Relaxed structures: Re(0001) on Ta-ended TaN(0001) (tungsten carbide structure)

The metal film is strained to fit the substrate, and the learned potential PET-MAD placed it. DFT then relaxed the substrate's upper half and the film's two nearest planes, with the rest of the film rigid.

The interface (36 N, 52 Re and 36 Ta atoms), relaxed in r2SCAN+rVV10:
124
Lattice="0 10.1492 0 -8.7895 5.0746 0 0 0 26.8835" pbc="T T F"
N -1.464 0.846 5.5
N -5.859 3.384 5.5
N -2.929 3.384 5.5
N -7.324 5.921 5.5
N -4.394 5.921 5.5
N -1.464 5.921 5.5
N -8.789 8.458 5.5
N -5.859 8.458 5.5
N -2.929 8.458 5.5
N -7.324 10.995 5.5
N -4.394 10.995 5.5
N -8.789 13.533 5.5
Ta 0 0 6.539
Ta -4.395 2.537 6.539
Ta -1.465 2.537 6.539
Ta -5.859 5.074 6.539
Ta -2.93 5.074 6.539
Ta 0 5.075 6.539
Ta -7.324 7.612 6.539
Ta -4.395 7.612 6.539
Ta -1.465 7.612 6.539
Ta -5.859 10.149 6.539
Ta -2.93 10.149 6.539
Ta -7.324 12.686 6.539
N -1.465 0.846 8.089
N -5.86 3.383 8.089
N -2.93 3.383 8.089
N 0 3.383 8.089
N -7.325 5.92 8.089
N -4.395 5.92 8.089
N -1.465 5.92 8.089
N -5.86 8.458 8.089
N -2.93 8.458 8.089
N 0 8.458 8.089
N -7.325 10.995 8.089
N -4.395 10.995 8.089
Ta -0.001 0.003 9.482
Ta -1.466 2.539 9.49
Ta -5.856 5.074 9.482
Ta -2.927 5.074 9.489
Ta -0.002 5.073 9.489
Ta -7.317 7.608 9.49
Ta -4.387 7.612 9.497
Ta -1.465 7.621 9.49
Ta -5.863 10.142 9.497
Ta -2.934 10.156 9.497
Ta -7.327 12.684 9.482
Ta -4.402 12.682 9.49
N -1.461 0.868 10.918
N -2.95 3.379 10.927
N -7.309 5.902 10.894
N -4.376 5.906 10.918
N -1.458 5.94 10.926
N -8.776 8.442 10.927
N -5.836 8.423 10.931
N -2.911 8.495 10.931
N -7.346 10.987 10.918
N -4.436 10.992 10.931
N -5.882 13.528 10.894
N -8.781 13.554 10.893
Ta -1.455 2.574 12.371
Ta -5.841 5.04 12.362
Ta -2.902 5.048 12.37
Ta -8.769 5.107 12.362
Ta -0.037 5.064 12.371
Ta -7.28 7.523 12.385
Ta -4.258 7.569 12.393
Ta -1.411 7.694 12.385
Ta -5.965 10.053 12.393
Ta -2.961 10.288 12.393
Ta -7.363 12.688 12.362
Ta -4.493 12.691 12.385
Re -0.782 1.411 14.684
Re -3.305 2.303 14.704
Re -4.244 5.045 14.685
Re -6.966 5.813 14.736
Re -2.21 6.783 14.704
Re -7.667 8.671 14.705
Re -0.088 8.819 14.735
Re -8.156 11.301 14.685
Re -6.129 13.272 14.735
Re -1.465 4.227 14.821
Re -5.145 7.863 14.803
Re -2.772 9.372 14.802
Re -5.264 10.67 14.803
Re -1.902 2.649 16.888
Re -4.602 3.421 16.861
Re -2.612 5.396 16.888
Re -5.3 6.154 16.87
Re -7.987 6.987 16.861
Re -0.593 7.347 16.861
Re -3.317 8.12 16.932
Re -5.956 8.959 16.933
Re -8.668 9.711 16.888
Re -1.216 10.09 16.871
Re -3.91 10.825 16.933
Re -6.667 11.659 16.87
Re -7.324 14.376 16.869
Re -0.788 1.494 19.113
Re -3.492 2.275 19.113
Re -1.464 4.226 19.113
Re -4.169 5.007 19.113
Re -6.873 5.788 19.113
Re -2.14 6.959 19.113
Re -4.845 7.74 19.113
Re -7.549 8.52 19.113
Re -0.112 8.911 19.113
Re -2.816 9.691 19.113
Re -5.521 10.472 19.113
Re -8.225 11.253 19.113
Re -6.197 13.204 19.113
Re -1.915 2.665 21.338
Re -4.619 3.446 21.338
Re -2.591 5.398 21.338
Re -5.296 6.178 21.338
Re -8 6.959 21.338
Re -0.563 7.349 21.338
Re -3.267 8.13 21.338
Re -5.972 8.911 21.338
Re -8.676 9.691 21.338
Re -1.239 10.082 21.338
Re -3.943 10.862 21.338
Re -6.648 11.643 21.338
Re -7.324 14.376 21.338

The substrate's slab alone (36 N and 36 Ta atoms), relaxed in r2SCAN+rVV10:
72
Lattice="0 10.1492 0 -8.7895 5.0746 0 0 0 26.8835" pbc="T T F"
N -1.464 0.846 5.5
N -5.859 3.384 5.5
N -2.929 3.384 5.5
N -7.324 5.921 5.5
N -4.394 5.921 5.5
N -1.464 5.921 5.5
N -8.789 8.458 5.5
N -5.859 8.458 5.5
N -2.929 8.458 5.5
N -7.324 10.995 5.5
N -4.394 10.995 5.5
N -8.789 13.533 5.5
Ta 0 0 6.539
Ta -4.395 2.537 6.539
Ta -1.465 2.537 6.539
Ta -5.859 5.074 6.539
Ta -2.93 5.074 6.539
Ta 0 5.075 6.539
Ta -7.324 7.612 6.539
Ta -4.395 7.612 6.539
Ta -1.465 7.612 6.539
Ta -5.859 10.149 6.539
Ta -2.93 10.149 6.539
Ta -7.324 12.686 6.539
N -1.465 0.846 8.089
N -5.86 3.383 8.089
N -2.93 3.383 8.089
N 0 3.383 8.089
N -7.325 5.92 8.089
N -4.395 5.92 8.089
N -1.465 5.92 8.089
N -5.86 8.458 8.089
N -2.93 8.458 8.089
N 0 8.458 8.089
N -7.325 10.995 8.089
N -4.395 10.995 8.089
Ta 0 -0.001 9.496
Ta -4.395 2.537 9.496
Ta -1.465 2.537 9.496
Ta -5.86 5.074 9.496
Ta -2.93 5.074 9.496
Ta 0 5.074 9.496
Ta -7.325 7.611 9.496
Ta -4.395 7.611 9.496
Ta -1.465 7.611 9.496
Ta -5.86 10.149 9.496
Ta -2.93 10.149 9.496
Ta -7.325 12.686 9.496
N -1.465 0.846 10.912
N -5.86 3.383 10.912
N -2.93 3.383 10.912
N 0 3.383 10.912
N -7.325 5.92 10.912
N -4.395 5.92 10.912
N -1.465 5.92 10.912
N -5.86 8.457 10.912
N -2.93 8.457 10.912
N 0 8.457 10.912
N -7.325 10.995 10.912
N -4.395 10.995 10.912
Ta -1.468 2.534 12.368
Ta -5.863 5.072 12.368
Ta -2.933 5.072 12.368
Ta -0.003 5.072 12.368
Ta -7.328 7.609 12.368
Ta -4.398 7.609 12.368
Ta -1.468 7.609 12.368
Ta -5.863 10.146 12.368
Ta -2.933 10.146 12.368
Ta -0.003 10.146 12.368
Ta -7.328 12.684 12.368
Ta -4.398 12.684 12.368

The strained film alone (52 Re atoms), relaxed in r2SCAN+rVV10:
52
Lattice="0 10.1492 0 -8.7895 5.0746 0 0 0 26.8835" pbc="T T F"
Re -1.035 1.561 14.811
Re -3.739 2.342 14.811
Re -1.711 4.294 14.811
Re -4.415 5.075 14.811
Re -7.12 5.855 14.811
Re -2.387 7.026 14.811
Re -5.091 7.807 14.811
Re -7.796 8.588 14.811
Re -0.358 8.978 14.811
Re -3.063 9.759 14.811
Re -5.767 10.539 14.811
Re -8.472 11.32 14.811
Re -6.443 13.272 14.811
Re -2.164 2.735 16.863
Re -4.868 3.516 16.863
Re -0.135 4.687 16.863
Re -2.84 5.468 16.863
Re -5.544 6.249 16.863
Re -8.249 7.029 16.863
Re -0.811 7.42 16.863
Re -3.516 8.2 16.863
Re -6.22 8.981 16.863
Re -1.488 10.152 16.863
Re -4.192 10.933 16.863
Re -6.896 11.714 16.863
Re -7.573 14.446 16.863
Re -1.036 1.566 19.121
Re -3.741 2.346 19.121
Re -1.712 4.298 19.121
Re -4.417 5.079 19.121
Re -7.121 5.859 19.121
Re -2.388 7.031 19.121
Re -5.093 7.811 19.121
Re -7.797 8.592 19.121
Re -0.36 8.982 19.121
Re -3.064 9.763 19.121
Re -5.769 10.544 19.121
Re -8.473 11.325 19.121
Re -6.445 13.276 19.121
Re -2.163 2.737 21.346
Re -4.867 3.517 21.346
Re -0.135 4.688 21.346
Re -2.839 5.469 21.346
Re -5.544 6.25 21.346
Re -8.248 7.031 21.346
Re -0.811 7.421 21.346
Re -3.515 8.202 21.346
Re -6.22 8.982 21.346
Re -1.487 10.153 21.346
Re -4.191 10.934 21.346
Re -6.896 11.715 21.346
Re -7.572 14.447 21.346
